Relaxed structures: BiTeBr on InSe

In the stack, the two sheets are strained by up to about 3% to share a cell.

The stack (Bi12Br12In26Se26Te12), relaxed in r2SCAN+rVV10:
88
Lattice="14.6465 0 0 7.3232 12.6842 0 0 0 26.3686" pbc="T T F"
Se 8.45 0.325 7.02
Se 4.508 1.301 7.022
Se 15.21 2.278 7.022
Se 11.267 3.253 7.022
Se 7.324 4.228 7.02
Se 3.38 5.204 7.019
Se 14.084 6.181 7.019
Se 10.141 7.155 7.019
Se 6.195 8.13 7.021
Se 16.898 9.106 7.019
Se 12.958 10.081 7.019
Se 9.013 11.058 7.022
Se 19.715 12.034 7.022
In -0.001 0 8.271
In 10.703 0.979 8.273
In 6.761 1.952 8.273
In 2.819 2.926 8.273
In 13.522 3.906 8.274
In 9.576 4.879 8.273
In 5.633 5.852 8.272
In 16.337 6.83 8.274
In 12.395 7.805 8.273
In 8.448 8.779 8.271
In 19.149 9.757 8.272
In 15.21 10.732 8.273
In 11.268 11.705 8.272
In 14.643 0.002 11.054
In 10.698 0.977 11.068
In 6.765 1.953 11.072
In 2.816 2.931 11.066
In 13.513 3.91 11.068
In 9.575 4.88 11.071
In 5.632 5.846 11.069
In 16.336 6.829 11.071
In 12.397 7.806 11.068
In 8.453 8.776 11.059
In 19.149 9.748 11.064
In 15.212 10.733 11.07
In 11.277 11.712 11.062
Se 8.451 0.322 12.328
Se 4.501 1.309 12.314
Se 15.199 2.276 12.302
Se 11.263 3.248 12.323
Se 7.326 4.229 12.33
Se 3.376 5.203 12.326
Se 14.081 6.181 12.328
Se 10.147 7.162 12.318
Se 6.207 8.126 12.307
Se 16.902 9.101 12.325
Se 12.96 10.089 12.319
Se 9.016 11.063 12.284
Se 19.716 12.022 12.298
Br 8.855 2.288 15.746
Br 5.193 4.396 15.748
Br 16.178 6.515 15.747
Br 5.198 0.157 15.762
Br 12.519 0.186 15.78
Br 1.547 2.284 15.773
Br 12.523 4.403 15.752
Br 8.841 6.507 15.758
Br 5.177 8.636 15.768
Br 12.511 8.615 15.755
Br 8.849 10.732 15.792
Br 16.174 10.745 15.75
Bi 0.31 0.171 17.629
Bi 7.634 0.171 17.616
Bi 3.972 2.286 17.62
Bi 11.292 2.284 17.619
Bi 7.633 4.398 17.616
Bi 14.955 4.4 17.618
Bi 3.972 6.511 17.617
Bi 11.297 6.512 17.617
Bi 7.634 8.623 17.625
Bi 14.956 8.625 17.615
Bi 11.298 10.741 17.624
Bi 18.616 10.739 17.622
Te 2.754 0.17 19.397
Te 10.074 0.173 19.397
Te 6.415 2.283 19.396
Te 13.735 2.287 19.396
Te 2.752 4.398 19.395
Te 10.072 4.4 19.396
Te 6.41 6.509 19.397
Te 13.736 6.513 19.394
Te 10.074 8.624 19.396
Te 17.396 8.625 19.394
Te 6.411 10.741 19.397
Te 13.739 10.74 19.395
